Relaxed point defects in Ti2Ge (Pnma)

Each is one defect in a periodic cell, named by the atoms that it adds and removes. Nearby atoms may have rearranged, and its site needn't be the most stable one. Unless it was free, the lattice is the bulk crystal's, which may come from another functional.

One interstitial O atom (Ge16OTi32, net moment 3 μB), relaxed in r2SCAN with the lattice free:
49
Lattice="0 -7.1886 0 -6.731 17.9715 -8.256 -0.0459 17.9715 -16.4743" pbc="T T T"
Ge -5.197 26.112 -21.728
Ge -5.197 29.609 -21.728
Ti -4.215 24.266 -20.164
Ti -4.283 20.672 -20.087
Ti -6.412 22.48 -19.253
Ti -6.412 26.053 -19.253
Ti -3.045 18.854 -17.889
Ti -3.045 22.49 -17.889
Ge -5.02 24.266 -17.692
Ge -4.972 20.672 -17.625
Ti -0.878 13.483 -17.002
Ti -0.858 17.077 -16.927
Ti -5.855 18.862 -15.999
Ti -5.855 22.482 -15.999
Ge -1.778 15.262 -15.362
Ge -1.778 18.893 -15.362
Ti -3.729 17.077 -15.148
Ti -3.738 20.672 -15.122
Ti -0.402 9.889 -13.767
Ti -0.344 13.483 -13.744
Ge -5.147 15.302 -13.53
Ge -5.147 18.853 -13.53
Ti -2.525 11.696 -12.896
Ti -2.525 15.27 -12.896
Ti -4.268 13.483 -11.901
Ti -4.252 17.077 -11.882
Ge -1.631 9.889 -11.278
Ge -1.644 13.483 -11.247
Ti -6.394 15.298 -11.018
Ti -6.394 18.857 -11.018
Ti -3.031 8.096 -9.671
Ti -3.031 11.682 -9.671
Ge -4.978 9.889 -9.4
Ge -4.973 13.483 -9.421
Ti -0.84 9.889 -8.856
Ti -0.899 6.295 -8.773
Ti -5.82 11.704 -7.739
Ti -5.82 15.262 -7.739
Ge -1.729 4.414 -7.207
Ge -1.729 8.175 -7.207
Ti -3.647 6.295 -6.942
Ti -3.709 9.889 -6.877
Ti -0.337 2.7 -5.527
Ti -0.43 6.295 -5.531
O -2.653 6.295 -5.175
Ti -2.453 4.408 -4.665
Ti -2.453 8.181 -4.665
Ge -1.592 2.7 -2.966
Ge -1.59 -0.894 -2.838
